Relaxed structures from a DFT study of interstitial Mo in In4AsP3 (P-43m)

They can include metastable forms and reference structures, such as a clean host or a free molecule. Learned potentials proposed many of the starting structures, and made any amorphous part.

A periodic cell (As6In24MoP18, charge +5, atomic moments summing to 0.9 μB), relaxed in r2SCAN+rVV10:
49
Lattice="-5.9341 -5.9341 5.9341 -5.9341 5.9341 5.9341 -5.9341 0 -11.8683" pbc="T T T"
In -7.527 1.502 -7.433
As -5.905 0.08 -5.974
As -11.877 -0.032 -5.881
P -8.966 2.97 -5.95
P -8.829 -3.048 -5.811
In -10.661 -4.394 -4.396
In -7.448 -1.264 -4.404
In -10.387 1.508 -4.448
P -2.969 -0.013 -2.994
P -11.851 3.021 -3.026
P -11.995 -2.895 -2.896
P -8.952 0.08 -2.909
In -13.381 1.522 -1.715
In -10.29 -1.593 -1.59
In -7.39 1.501 -1.487
In -4.3 -1.429 -1.402
In -10.457 4.311 -1.391
In -7.456 -4.371 -1.251
As -5.944 -0.032 0.003
As -0.063 -0.011 -0.039
P -8.799 3.023 -0.024
P -8.962 -2.892 0.094
As -11.92 0.112 0.092
In -13.378 -1.71 1.504
In -1.561 -1.485 1.48
Mo -13.42 1.505 1.511
In -10.103 1.529 1.517
In -4.442 1.505 1.509
In -10.365 -4.427 1.559
In -7.41 -1.48 1.561
In -7.385 4.452 1.554
P -14.775 0.131 2.885
P -11.976 2.867 2.855
P -11.838 -2.964 3.009
P -5.965 -3.012 2.982
P -8.85 -0.003 3.03
P -2.976 -0.016 2.968
P -5.918 2.964 2.976
In -4.567 -1.416 4.316
In -7.514 -4.407 4.44
In -10.347 -1.483 4.438
In -7.376 1.516 4.446
P -8.946 -2.966 5.94
P -8.885 2.921 5.932
As -11.831 0 5.961
In -7.529 -1.49 7.421
In -10.374 1.553 7.446
P -8.964 0.007 8.887
In -10.39 -1.486 10.355

A periodic cell (As6In24MoP18, charge +3, atomic moments summing to 2.5 μB), relaxed in r2SCAN+rVV10:
49
Lattice="-5.9341 -5.9341 5.9341 -5.9341 5.9341 5.9341 -5.9341 0 -11.8683" pbc="T T T"
In -7.449 1.495 -7.447
P -8.943 -2.978 -5.959
P -8.943 2.912 -5.958
As -5.95 -0.028 -5.937
In -10.464 -4.431 -4.511
In -10.44 1.486 -4.479
In -7.519 -1.484 -4.421
P -2.871 0.122 -3.143
P -8.972 0.021 -3.012
P -11.969 2.94 -3.046
P -5.963 2.947 -2.969
P -11.852 -2.992 -2.944
P -14.746 -0.146 -2.863
P -6.015 -2.932 -2.806
In -4.275 -1.26 -1.711
In -7.514 1.469 -1.558
In -10.348 -1.475 -1.528
In -13.365 1.508 -1.48
In -10.467 4.356 -1.542
Mo -5.953 -2.961 -0.051
As -0.094 -0.021 -0.086
P -8.772 -2.941 -0.04
As -5.978 -0.09 -0.032
As -11.869 -0.012 0.029
P -8.952 2.95 -0.029
In -10.393 -4.374 1.428
In -13.394 -1.577 1.446
In -7.454 4.406 1.416
In -1.613 -1.483 1.48
In -4.45 1.467 1.504
In -10.455 1.577 1.533
In -7.644 -1.295 1.659
P -5.919 -2.936 2.765
P -15.006 -0.142 2.805
P -5.992 2.956 2.911
P -2.982 0.025 2.958
P -9.064 0.103 3.066
In -13.636 1.308 4.211
In -7.432 -4.349 4.354
In -10.428 -1.531 4.445
In -4.426 -1.479 4.374
In -7.504 1.562 4.44
In -4.488 4.354 4.437
P -8.947 -2.984 5.908
As -6.01 -0.025 5.876
As -11.908 0.121 5.894
P -9.128 2.987 5.912
In -7.419 -1.582 7.415
In -10.215 1.281 7.609

A periodic cell (As6In24MoP18, charge +2, atomic moments summing to 1.7 μB), relaxed in r2SCAN+rVV10:
49
Lattice="-5.9341 -5.9341 5.9341 -5.9341 5.9341 5.9341 -5.9341 0 -11.8683" pbc="T T T"
In -7.618 -1.208 -10.177
In -7.503 1.576 -7.366
As -5.988 -0.03 -5.968
P -8.921 -2.973 -5.938
P -9.097 2.986 -5.887
In -10.361 -4.442 -4.403
In -7.375 -1.6 -4.423
In -4.486 1.478 -4.447
In -10.166 1.286 -4.253
P -11.83 2.906 -3.134
P -11.918 -2.988 -2.975
P -3.013 0.01 -2.992
P -6.016 2.937 -3.017
P -8.787 -0.174 -2.849
In -13.394 1.544 -1.57
In -10.39 4.429 -1.576
In -7.441 -4.456 -1.507
In -10.416 -1.573 -1.471
In -4.359 -1.51 -1.484
In -7.42 1.49 -1.469
As -11.945 -0.007 -0.056
P -8.931 -3.04 -0.014
As -5.909 -0.026 0.036
P -8.938 2.954 -0.03
In -7.429 -1.604 1.443
In -10.417 1.487 1.446
In -13.452 -1.489 1.493
In -4.527 1.585 1.549
In -7.506 4.441 1.505
P -9.038 -0.182 2.807
P -5.935 -2.98 2.988
P -14.844 0.01 2.969
P -11.811 2.92 3.014
P -3.139 0.119 3.112
P -6.059 2.985 3.104
In -7.657 1.276 4.207
In -7.501 -4.447 4.393
In -10.451 -1.571 4.419
In -4.521 -1.496 4.519
P -8.945 -2.984 5.928
P -8.75 2.896 5.889
As -5.944 5.921 5.911
As -11.869 -0.013 5.953
As -6.015 0.136 5.984
Mo -6.163 3.046 6.122
In -7.458 -1.539 7.406
In -10.349 1.531 7.417
P -8.86 0.028 8.818
In -10.31 -1.359 10.24

A periodic cell (As6In24MoP18, charge +2, atomic moments summing to 1.7 μB), relaxed in r2SCAN+rVV10:
49
Lattice="-5.9341 -5.9341 5.9341 -5.9341 5.9341 5.9341 -5.9341 0 -11.8683" pbc="T T T"
P -8.888 0.044 -8.859
In -10.337 -1.452 -7.424
In -7.418 1.518 -7.407
In -10.408 4.345 -7.374
P -8.913 -2.951 -5.899
As -5.921 -0.005 -5.895
P -8.911 2.924 -5.903
In -10.417 -4.422 -4.449
In -13.338 -1.548 -4.408
In -7.478 -1.462 -4.363
In -10.416 1.512 -4.421
P -2.782 0.196 -3.153
P -8.946 0.047 -2.963
P -11.961 2.948 -2.988
P -11.831 -2.967 -2.914
P -5.928 2.97 -2.942
P -6.048 -2.977 -2.796
P -14.75 -0.156 -2.8
In -4.176 -1.175 -1.739
In -10.341 -1.449 -1.489
In -7.47 1.497 -1.522
In -10.452 4.351 -1.488
In -13.371 1.511 -1.436
Mo -5.676 -2.741 -0.251
P -8.768 -2.901 -0.048
As -5.958 -0.04 0.027
As -0.056 0.002 -0.034
P -8.904 2.976 0.015
As -11.843 0.027 0.072
In -10.355 -4.317 1.43
In -7.362 4.463 1.401
In -13.368 -1.542 1.491
In -1.589 -1.466 1.52
In -4.409 1.492 1.539
In -7.574 -1.335 1.646
In -10.402 1.594 1.587
P -5.835 -2.883 2.824
P -14.99 -0.147 2.876
P -5.969 2.975 2.94
P -8.998 0.079 3.072
In -13.604 1.331 4.264
In -7.348 -4.294 4.389
In -10.383 -1.512 4.474
In -7.495 1.578 4.466
P -8.901 -2.967 5.941
As -5.988 0.015 5.928
As -11.819 0.171 5.882
P -9.069 2.935 6.032
In -10.192 1.311 7.663

A periodic cell (As6In24MoP18, charge +1, atomic moments summing to 0.9 μB), relaxed in r2SCAN+rVV10:
49
Lattice="-5.9341 -5.9341 5.9341 -5.9341 5.9341 5.9341 -5.9341 0 -11.8683" pbc="T T T"
P -8.672 -0.037 -8.918
Mo -5.816 -0.118 -8.808
In -10.283 -1.437 -7.493
In -7.418 1.646 -7.291
P -8.794 -2.873 -6.026
As -11.782 0.013 -5.907
As -5.872 0.028 -5.88
P -8.905 3.026 -5.871
As -11.84 5.901 -5.802
In -10.22 -4.238 -4.55
In -13.314 -1.498 -4.412
In -7.416 -1.473 -4.409
In -10.353 1.575 -4.355
P -11.79 -2.985 -2.957
P -14.789 0.015 -2.959
P -11.88 3.154 -3.02
P -8.869 0.028 -2.941
P -2.897 0.006 -2.934
In -4.447 -1.489 -1.563
In -13.293 1.57 -1.574
In -7.487 -4.423 -1.522
In -16.261 -1.46 -1.474
In -10.317 -1.488 -1.472
In -7.327 1.461 -1.495
In -10.165 4.325 -1.265
P -8.854 -2.94 0.018
As -11.875 0.015 -0.009
As -5.827 -0.001 0.063
P -8.767 2.855 0.11
In -10.275 -4.386 1.542
In -7.371 -1.524 1.523
In -10.364 1.457 1.549
In -4.266 1.509 1.547
In -13.366 -1.463 1.567
In -7.35 4.42 1.571
P -14.93 0.05 2.927
P -11.826 -2.953 2.982
P -5.875 -2.976 3.004
P -8.855 -0.034 2.967
P -5.831 2.943 2.996
P -11.881 2.951 2.956
In -7.357 1.448 4.395
In -7.379 -4.426 4.499
In -10.325 -1.5 4.451
P -9.001 2.826 5.782
P -8.838 -2.934 5.947
As -11.89 -0.008 5.908
In -7.605 4.222 7.238
In -10.383 1.455 7.451

A periodic cell (As6In24MoP18, charge +1, atomic moments summing to 0.9 μB), relaxed in r2SCAN+rVV10:
49
Lattice="-5.9341 -5.9341 5.9341 -5.9341 5.9341 5.9341 -5.9341 0 -11.8683" pbc="T T T"
Mo -5.749 0.262 -9.101
P -8.748 0.117 -8.945
In -7.631 1.721 -7.247
P -8.749 -2.805 -6.115
As -5.864 0.091 -6.101
P -9.063 3.087 -5.801
In -10.199 -4.192 -4.758
In -7.347 -1.398 -4.49
In -13.365 -1.593 -4.418
In -10.401 1.459 -4.397
P -5.953 -2.948 -3.015
P -8.894 -0.023 -2.979
P -2.983 0.031 -2.991
P -11.831 3.033 -2.985
P -11.917 -3.138 -2.931
In -7.538 -4.363 -1.558
In -13.331 1.486 -1.591
In -10.382 -1.579 -1.545
In -4.436 -1.494 -1.544
In -7.404 1.468 -1.525
In -10.221 4.236 -1.373
P -8.886 -2.906 0.016
As -11.912 -0.041 -0.029
As -5.883 0.009 0.012
As -0.116 0.017 0.001
P -8.831 2.83 0.107
In -10.354 -4.368 1.473
In -7.425 -1.466 1.504
In -10.412 1.434 1.526
In -4.387 1.563 1.487
In -7.438 4.441 1.526
In -13.47 -1.42 1.589
P -11.913 -2.946 2.937
P -5.904 -2.942 2.939
P -15.043 0.016 3.046
P -8.908 -0.011 2.978
P -5.922 2.98 2.979
In -4.387 -1.399 4.301
In -7.479 -4.347 4.394
In -10.409 -1.485 4.408
In -7.424 1.486 4.415
P -8.936 -2.917 5.892
As -11.964 0.01 5.868
As -5.929 -0.041 5.928
P -8.977 2.89 5.877
In -7.539 4.305 7.338
In -10.428 1.45 7.409
P -8.901 -0.011 8.862
In -10.408 -1.435 10.361

A periodic cell (As6In24MoP18, atomic moments summing to 3 μB), relaxed in r2SCAN+rVV10:
49
Lattice="-5.9341 -5.9341 5.9341 -5.9341 5.9341 5.9341 -5.9341 0 -11.8683" pbc="T T T"
In -7.441 -1.491 -10.344
P -8.9 0.004 -8.881
In -10.363 -1.467 -7.41
In -7.45 1.52 -7.431
As -11.857 -5.928 -5.899
P -8.919 -2.948 -5.919
As -5.947 0.033 -5.906
P -8.895 2.997 -5.932
As -11.804 0.117 -5.849
In -10.38 -4.387 -4.4
In -7.453 -1.493 -4.423
In -10.287 1.593 -4.327
P -11.915 -2.938 -2.977
P -3.036 -0.039 -3.009
P -5.993 2.983 -2.96
P -5.97 -2.964 -2.945
P -14.848 0.029 -2.923
P -8.901 -0.013 -2.933
P -11.887 2.99 -2.923
In -7.472 -4.429 -1.497
In -16.306 -1.489 -1.485
In -10.416 -1.495 -1.509
In -4.467 -1.504 -1.498
In -13.38 1.519 -1.468
In -7.454 1.502 -1.486
In -10.384 4.452 -1.471
P -8.947 -2.962 -0.02
As -11.866 0.021 0.034
As -5.913 0.041 0.021
P -8.906 2.972 0
In -7.46 -1.504 1.418
In -10.384 -4.379 1.533
In -13.402 -1.47 1.51
In -10.367 1.545 1.535
In -7.451 4.429 1.499
In -4.424 1.537 1.573
P -6.018 -2.986 2.994
P -14.868 0.01 2.982
P -8.9 -0.001 2.988
P -5.946 3.005 2.984
In -7.498 -4.591 4.409
Mo -7.486 -1.563 4.476
In -10.483 -1.493 4.459
In -7.449 1.579 4.458
P -8.923 -3.016 5.892
P -8.913 3.014 5.947
As -11.883 0.062 5.99
In -7.475 -1.43 7.459
In -10.333 1.57 7.493

A periodic cell (As6In24MoP18, charge +2, atomic moments summing to 1.7 μB), relaxed in r2SCAN+rVV10:
49
Lattice="-5.9341 -5.9341 5.9341 -5.9341 5.9341 5.9341 -5.9341 0 -11.8683" pbc="T T T"
In -7.457 1.479 -7.454
P -8.942 2.911 -5.965
P -8.94 -2.969 -5.948
As -5.964 -0.026 -5.924
In -10.453 -4.435 -4.506
In -13.338 -1.571 -4.453
In -10.434 1.49 -4.469
In -7.496 -1.506 -4.386
P -2.903 0.086 -3.11
P -8.967 0.021 -3.002
P -11.984 2.942 -3.048
P -5.956 2.965 -2.981
P -11.851 -2.996 -2.945
P -14.75 -0.155 -2.86
P -6.02 -2.981 -2.8
In -4.364 -1.25 -1.668
In -7.53 1.521 -1.564
In -10.338 -1.493 -1.515
In -13.376 1.508 -1.479
In -10.49 4.364 -1.54
P -8.792 -2.986 -0.06
Mo -5.953 -2.971 -0.054
As -0.101 -0.019 -0.067
As -11.858 -0.001 0.016
As -5.96 0.042 -0.048
P -8.965 2.977 -0.022
In -10.381 -4.381 1.437
In -13.38 -1.573 1.425
In -1.646 -1.51 1.447
In -7.439 4.441 1.408
In -4.435 1.516 1.517
In -10.435 1.565 1.546
In -7.544 -1.313 1.571
P -5.906 -2.979 2.806
P -15.004 -0.163 2.8
P -2.993 0.014 2.948
P -6.004 2.97 2.925
P -9.005 0.05 3.008
In -13.648 1.291 4.221
In -7.447 -4.366 4.358
In -10.418 -1.504 4.437
In -4.446 -1.491 4.373
In -7.527 1.551 4.431
In -4.501 4.362 4.446
P -8.93 -2.962 5.908
As -6 -0.009 5.877
As -11.89 0.144 5.884
P -9.147 2.95 5.907
In -10.214 1.298 7.626

A periodic cell (As12In48MoP36, charge +3, atomic moments summing to 2.6 μB), relaxed in r2SCAN+rVV10:
97
Lattice="5.9341 11.8683 5.9341 5.9341 5.9341 -11.8683 -5.9341 11.8683 -5.9341" pbc="T T T"
In 1.492 19.316 -16.282
P -0.007 14.861 -14.855
In 1.515 16.321 -13.381
In 4.419 19.309 -13.38
In 4.365 25.264 -13.38
P 2.988 14.855 -11.862
As 0.001 17.806 -11.871
As 5.934 17.791 -11.863
P 2.955 20.794 -11.877
As 5.931 11.918 -11.845
As 5.896 23.795 -11.848
In 4.453 10.317 -10.422
In 1.451 13.432 -10.421
In -1.507 16.322 -10.356
In 1.487 19.331 -10.384
In 4.476 22.179 -10.385
In 7.442 13.39 -10.31
In 4.423 16.316 -10.324
P 2.828 11.754 -9.045
P 2.982 5.962 -8.893
P 5.934 8.931 -8.883
P -2.97 11.887 -8.901
P 0.006 14.854 -8.884
P 2.952 17.829 -8.918
P 5.962 20.741 -8.89
P 3.111 23.623 -8.765
P 5.935 14.855 -8.725
In 4.228 13.174 -7.63
In 7.641 16.542 -7.637
In 7.462 10.401 -7.464
In 1.541 16.316 -7.45
In 4.412 19.292 -7.462
In 7.457 22.25 -7.466
In 4.447 7.462 -7.428
In 1.452 10.315 -7.422
In -1.516 13.396 -7.44
In 1.494 22.177 -7.398
In 4.486 25.306 -7.391
Mo 5.951 14.846 -5.957
P 8.877 20.75 -5.961
P 2.958 2.993 -5.946
P 2.993 8.933 -5.939
P -2.962 8.955 -5.914
As 0.026 11.912 -5.943
As 5.937 11.991 -5.942
P -2.991 14.833 -5.933
P 3.131 14.854 -5.941
P 8.718 14.855 -5.936
As 5.938 17.704 -5.939
As 0.003 17.789 -5.937
As 11.844 17.798 -5.928
P 2.983 20.736 -5.91
As 5.935 23.715 -5.942
In 1.529 7.453 -4.443
In -1.485 10.409 -4.418
In 4.41 10.406 -4.413
In 1.555 13.386 -4.427
In -1.508 16.274 -4.445
In 10.318 16.312 -4.425
In 7.46 19.299 -4.416
In 1.419 19.362 -4.433
In 4.409 22.248 -4.422
In 7.621 13.162 -4.234
In 4.242 16.519 -4.246
P 5.943 14.859 -3.14
P 0.033 3.026 -2.969
P -2.961 5.958 -2.977
P 2.971 5.955 -2.969
P 0.007 8.903 -2.995
P 5.929 8.929 -2.982
P -2.967 11.887 -2.97
P 0.015 14.828 -2.982
P -2.947 17.803 -2.986
P 5.914 20.75 -3
P 2.955 11.873 -2.949
P -0.045 20.817 -2.938
P 2.832 17.94 -2.836
In 4.432 13.397 -1.568
In 1.524 4.479 -1.485
In 4.424 7.447 -1.516
In -1.501 7.467 -1.52
In 1.492 10.347 -1.512
In 1.427 16.297 -1.464
In 7.454 16.317 -1.549
In 1.51 22.26 -1.502
In 4.446 19.376 -1.445
P 2.95 8.896 0.012
As 5.967 11.926 -0.042
P 3.003 14.887 -0.047
As 5.95 17.803 -0.025
In 4.479 10.36 1.414
In 1.505 13.437 1.414
In 7.455 13.409 1.515
In 4.441 16.331 1.506
In 1.52 19.342 1.509
P 3.114 12.015 2.814
In 4.502 13.447 4.436

A periodic cell (As12In48MoP36, charge +4, atomic moments summing to 1.7 μB), relaxed in r2SCAN+rVV10:
97
Lattice="5.9341 11.8683 5.9341 5.9341 5.9341 -11.8683 -5.9341 11.8683 -5.9341" pbc="T T T"
In 1.267 19.338 -16.273
In 4.431 25.313 -13.358
In 1.424 16.185 -13.299
In 4.416 19.331 -13.136
P 2.95 8.923 -11.858
As 0.001 11.891 -11.883
P 3.016 14.836 -11.873
As 0.025 17.851 -11.888
As 5.886 23.726 -11.885
As 5.954 11.867 -11.821
As 5.964 17.776 -11.82
P 2.922 20.823 -11.811
In 4.383 10.383 -10.361
In 1.503 13.383 -10.392
In 7.435 13.44 -10.354
In -1.501 16.316 -10.407
In 4.414 16.308 -10.318
In 1.5 19.317 -10.313
In 7.437 19.328 -10.32
In 4.426 22.248 -10.311
P 2.949 5.96 -8.893
P 2.951 11.918 -8.883
P 0.037 14.892 -8.943
P 5.932 14.861 -8.886
P 2.965 17.818 -8.882
P 8.896 17.816 -8.892
P 5.926 20.778 -8.888
P 8.896 23.723 -8.902
P 2.966 23.765 -8.894
P 5.935 26.705 -8.947
P 5.879 8.971 -8.843
P 8.86 11.942 -8.849
In -1.49 13.383 -7.65
In 1.592 10.264 -7.532
In 4.388 7.448 -7.433
In 7.433 10.398 -7.415
In 4.46 13.386 -7.434
In 1.515 16.315 -7.434
In 7.441 16.322 -7.427
In 4.425 19.326 -7.428
In 10.321 19.333 -7.434
In 7.428 22.235 -7.439
In 1.517 22.253 -7.44
In 4.423 25.26 -7.443
P 3.004 14.877 -5.956
As 11.826 17.786 -5.962
As 0.034 17.863 -5.957
P 2.974 2.99 -5.948
P 2.954 8.914 -5.886
As -0.059 11.929 -5.881
As 5.936 11.892 -5.915
P 8.889 14.86 -5.922
As 5.934 17.829 -5.933
P 2.966 20.787 -5.941
P -2.889 14.772 -5.843
In 4.43 22.247 -4.465
In 1.498 7.406 -4.426
In -1.502 10.153 -4.437
In 4.462 10.369 -4.423
Mo -1.521 13.389 -4.412
In 1.711 13.372 -4.434
In 7.449 13.395 -4.418
In 4.468 16.312 -4.425
In 10.321 16.315 -4.413
In -1.529 16.544 -4.417
In 7.434 19.324 -4.428
In 1.512 19.369 -4.415
P 3.014 5.941 -2.961
P 5.936 8.918 -2.952
P -2.894 11.959 -3.043
P -0.092 14.763 -3.044
P 5.941 14.847 -2.968
P 2.959 17.803 -3.007
P -0.002 20.803 -2.964
P 5.894 20.783 -2.963
P 2.94 23.729 -3.008
P 0.031 8.865 -2.928
P 3.006 11.848 -2.933
In 1.416 4.517 -1.613
In -1.505 7.396 -1.508
In 4.418 7.496 -1.494
In 1.514 10.37 -1.499
In 4.467 13.39 -1.504
In 7.439 16.303 -1.515
In 4.429 19.279 -1.51
In 1.507 22.247 -1.514
In 1.611 16.392 -1.414
P 2.969 8.934 0.015
As 5.939 11.874 -0.002
P 2.966 14.803 0
As 5.929 17.789 0
P 2.928 20.732 -0.035
In 4.429 10.4 1.517
In 7.442 13.397 1.464
In 4.419 16.297 1.505
In 1.499 19.267 1.501
P 5.929 14.808 2.963

A periodic cell (As12In48MoP36, charge +2, atomic moments summing to 1.7 μB), relaxed in r2SCAN+rVV10:
97
Lattice="5.9341 11.8683 5.9341 5.9341 5.9341 -11.8683 -5.9341 11.8683 -5.9341" pbc="T T T"
In 1.378 19.496 -16.177
P -0.015 14.831 -14.815
In 1.52 16.297 -13.428
In 4.403 13.313 -13.323
In 4.374 25.186 -13.342
P 2.978 14.859 -11.887
As 0.045 17.827 -11.902
As 5.916 17.814 -11.881
P 2.992 20.764 -11.88
As 5.95 11.83 -11.842
In 4.365 10.388 -10.361
In 1.535 13.355 -10.417
In -1.498 16.326 -10.434
In 4.435 16.306 -10.358
In 1.526 19.327 -10.358
In 7.439 19.318 -10.361
In 4.458 22.243 -10.373
In 7.429 13.378 -10.35
P 0.094 14.916 -8.999
P 8.877 11.841 -8.909
P 2.941 11.89 -8.87
P 5.932 14.84 -8.898
P 2.988 17.824 -8.899
P 8.907 17.81 -8.886
P 0.006 20.775 -8.906
P 5.938 20.773 -8.903
P 2.97 23.727 -8.917
P 5.838 8.981 -8.804
P -2.979 11.843 -8.756
In -1.387 13.567 -7.566
In 7.429 22.237 -7.451
In 4.373 7.422 -7.407
In 1.468 10.36 -7.444
In 7.45 10.39 -7.385
In 4.431 13.391 -7.429
In 1.558 16.324 -7.43
In 7.436 16.302 -7.44
In 4.437 19.334 -7.431
In 1.511 22.235 -7.446
In 4.408 25.228 -7.441
As -0.024 17.767 -5.956
P 2.946 8.928 -5.92
P -2.967 9.125 -5.934
Mo -2.967 11.842 -5.938
As -5.831 11.853 -5.945
As -0.112 11.858 -5.921
As 5.932 11.892 -5.912
P -2.969 14.795 -5.935
P 2.956 14.827 -5.915
P 8.912 14.856 -5.932
As 5.918 17.792 -5.934
P 2.965 20.786 -5.92
P 8.899 20.761 -5.941
As 5.904 23.722 -5.919
In 1.55 7.382 -4.453
In 1.535 19.245 -4.484
In 4.432 10.372 -4.418
In 1.476 13.385 -4.415
In 7.452 13.397 -4.414
In -1.501 16.281 -4.407
In 4.42 16.302 -4.403
In 10.387 16.29 -4.418
In 7.436 19.291 -4.444
In 4.413 22.226 -4.381
In -1.295 10.193 -4.216
P -2.958 11.849 -3.112
P -0.132 20.627 -3.101
P 2.998 5.904 -2.968
P 2.963 11.878 -2.972
P 5.932 14.838 -2.961
P 0.01 14.853 -2.951
P 8.903 17.791 -2.979
P 5.949 20.765 -2.982
P 2.977 17.83 -2.936
P 0.131 8.764 -2.829
In 1.29 22.058 -1.717
In -1.516 13.376 -1.557
In 1.5 4.414 -1.53
In 4.439 7.445 -1.524
In 1.555 10.397 -1.456
In 4.436 13.383 -1.499
In 1.52 16.314 -1.492
In 7.418 16.305 -1.504
In 4.401 19.405 -1.498
P 2.97 8.876 0.002
As 5.963 11.878 0.016
P 2.967 14.834 0.002
P 8.89 14.829 0.003
As 0.044 17.843 0.015
As 5.896 17.84 -0.015
In 4.385 10.398 1.46
In 4.408 16.317 1.493
In 1.531 19.406 1.5
In 7.455 13.382 1.556
P 5.921 14.856 2.951
P 2.95 17.831 2.95
In 4.455 13.391 4.421

A periodic cell (As12In48MoP36, atomic moments summing to 3 μB), relaxed in r2SCAN+rVV10:
97
Lattice="5.9341 11.8683 5.9341 5.9341 5.9341 -11.8683 -5.9341 11.8683 -5.9341" pbc="T T T"
In 1.401 19.282 -16.261
P 0 14.833 -14.826
In 4.422 25.273 -13.354
In 1.503 16.265 -13.33
In 4.264 19.477 -13.27
P 2.977 8.907 -11.87
As 0.002 11.882 -11.862
As 0.01 17.813 -11.851
As 5.856 17.887 -11.906
As 5.913 23.737 -11.858
As 5.95 11.859 -11.846
P 2.991 14.823 -11.845
P 2.882 20.863 -11.714
In 4.425 10.359 -10.354
In 1.518 13.373 -10.35
In 4.437 16.331 -10.37
In 7.407 19.313 -10.372
In 7.436 25.243 -10.361
In -1.5 16.304 -10.347
In 1.469 19.311 -10.288
In 4.426 22.282 -10.283
P 2.969 5.94 -8.89
P 0.013 8.909 -8.904
P 5.914 8.913 -8.863
P -2.965 11.865 -8.901
P 2.972 11.868 -8.896
P 8.886 11.906 -8.874
P 0.012 14.84 -8.897
P 5.956 14.868 -8.927
P 2.969 17.809 -8.887
P 8.879 17.814 -8.916
P 5.937 20.782 -8.881
P 2.946 23.779 -8.861
In -1.49 13.364 -7.463
In 4.464 13.391 -7.497
In 4.414 7.44 -7.414
In 1.522 10.354 -7.433
In 7.441 10.374 -7.425
In 1.496 16.313 -7.438
In 7.443 16.311 -7.438
In 4.425 19.321 -7.43
In 1.502 22.243 -7.423
In 7.447 22.242 -7.431
In 4.423 25.268 -7.419
P 3.023 14.858 -6.014
As -0.011 17.852 -5.964
P 2.967 2.987 -5.915
As -0.001 5.942 -5.934
P 2.966 8.899 -5.907
As 0.005 11.863 -5.89
As 5.923 11.893 -5.942
P -2.943 14.813 -5.893
P 8.892 14.852 -5.918
As 5.94 17.816 -5.929
P 2.966 20.779 -5.925
In -1.536 10.21 -4.467
In 1.658 13.406 -4.469
In 1.518 7.422 -4.412
In 4.44 10.371 -4.429
In 7.429 13.387 -4.423
In 4.429 16.296 -4.443
In 10.363 16.299 -4.412
In -1.482 16.412 -4.393
In 1.503 19.318 -4.424
In 7.455 19.317 -4.428
In 4.435 22.233 -4.428
Mo -1.582 13.464 -4.092
P -3.019 11.703 -3.054
P 0.168 14.895 -3.062
P 0.008 2.968 -2.955
P -2.963 5.941 -2.963
P 0.015 8.877 -2.958
P 2.99 11.862 -2.959
P 5.926 14.847 -2.963
P 2.959 17.786 -2.991
P -0.016 20.777 -2.975
P 2.977 5.927 -2.945
P 5.911 8.927 -2.936
In 4.44 19.277 -1.561
In 1.516 4.419 -1.49
In -1.495 7.429 -1.493
In 4.384 7.491 -1.499
In 1.444 10.429 -1.517
In 4.432 13.384 -1.498
In 1.532 16.311 -1.464
In 7.438 16.301 -1.501
In 1.501 22.231 -1.518
P 2.947 20.703 -0.078
P 2.923 8.955 -0.015
As 5.933 11.88 0.016
P 2.978 14.831 0.024
In 1.516 7.468 1.499
In 4.409 10.373 1.504
In 7.446 13.384 1.515
In 4.437 16.3 1.518
In 4.407 13.379 4.406
As 5.904 11.862 5.905

A periodic cell (As12In48MoP36, charge +1, atomic moments summing to 0.9 μB), relaxed in r2SCAN+rVV10:
97
Lattice="5.9341 11.8683 5.9341 5.9341 5.9341 -11.8683 -5.9341 11.8683 -5.9341" pbc="T T T"
In 1.395 19.464 -16.145
P -0.005 14.823 -14.81
In 1.52 16.295 -13.406
In 4.368 25.18 -13.352
In 4.411 13.343 -13.346
P 2.984 14.855 -11.875
As 0.035 17.823 -11.886
As 5.918 17.827 -11.873
P 2.979 20.776 -11.874
In 4.386 10.404 -10.383
In 1.525 13.363 -10.407
In 7.435 13.386 -10.356
In -1.518 16.336 -10.412
In 4.435 16.311 -10.352
In 1.519 19.331 -10.352
In 4.441 22.245 -10.362
In 7.441 19.322 -10.35
P 0.068 14.915 -8.99
P 0.025 8.889 -8.902
P 8.874 11.834 -8.922
P 2.959 11.897 -8.891
P 5.942 14.849 -8.898
P 2.987 17.833 -8.893
P 8.914 17.819 -8.881
P 0.009 20.782 -8.892
P 5.933 20.78 -8.898
P 2.969 23.738 -8.899
P 8.883 23.757 -8.907
P 5.831 8.986 -8.82
P -2.995 11.83 -8.703
In 1.514 10.351 -7.455
In -1.332 13.516 -7.506
In 4.386 7.423 -7.407
In 7.439 10.389 -7.398
In 4.435 13.397 -7.437
In 1.543 16.325 -7.436
In 7.449 16.304 -7.436
In 4.438 19.338 -7.418
In 1.513 22.237 -7.428
In 7.432 22.231 -7.434
In 4.416 25.232 -7.419
P -3.007 9.057 -5.974
As -5.798 11.845 -5.955
Mo -2.969 11.854 -5.959
As -0.038 17.765 -5.957
P 2.963 8.92 -5.91
As 0.024 11.879 -5.937
As 5.936 11.904 -5.912
P -2.987 14.761 -5.935
P 2.972 14.849 -5.925
P 8.922 14.856 -5.929
As 5.935 17.804 -5.93
P 2.967 20.787 -5.903
P 8.916 20.758 -5.941
As 5.901 23.71 -5.9
In 1.517 19.246 -4.482
In 1.523 7.414 -4.442
In 4.439 10.379 -4.413
In 1.514 13.404 -4.403
In 7.457 13.404 -4.409
In -1.523 16.247 -4.428
In 4.431 16.311 -4.408
In 10.424 16.299 -4.431
In 7.458 19.296 -4.432
In -1.358 10.291 -4.318
In 4.397 22.234 -4.331
P -0.154 20.628 -3.11
P -0.008 2.988 -2.972
P 2.976 5.927 -2.963
P -2.988 11.884 -3.038
P 2.98 11.887 -2.957
P 5.934 14.846 -2.956
P 0.01 14.852 -2.953
P 8.92 17.785 -2.975
P 0.055 8.838 -2.902
P 2.971 17.824 -2.947
In 1.296 22.013 -1.7
In 1.518 4.402 -1.515
In 4.429 7.454 -1.519
In 1.517 10.402 -1.491
In -1.521 13.384 -1.544
In 4.45 13.387 -1.482
In 1.516 16.311 -1.493
In 7.435 16.298 -1.496
In 4.403 19.382 -1.496
As 0.024 5.921 0.002
P 2.947 8.9 -0.019
As 5.974 11.89 0.033
P 2.967 14.839 0.008
P 8.887 14.821 0.025
As 0.026 17.83 0.014
As 5.907 17.828 -0.013
In 4.374 10.404 1.453
In 4.414 16.314 1.506
In 1.529 19.382 1.498
In 7.477 13.363 1.604
In 4.484 13.374 4.44
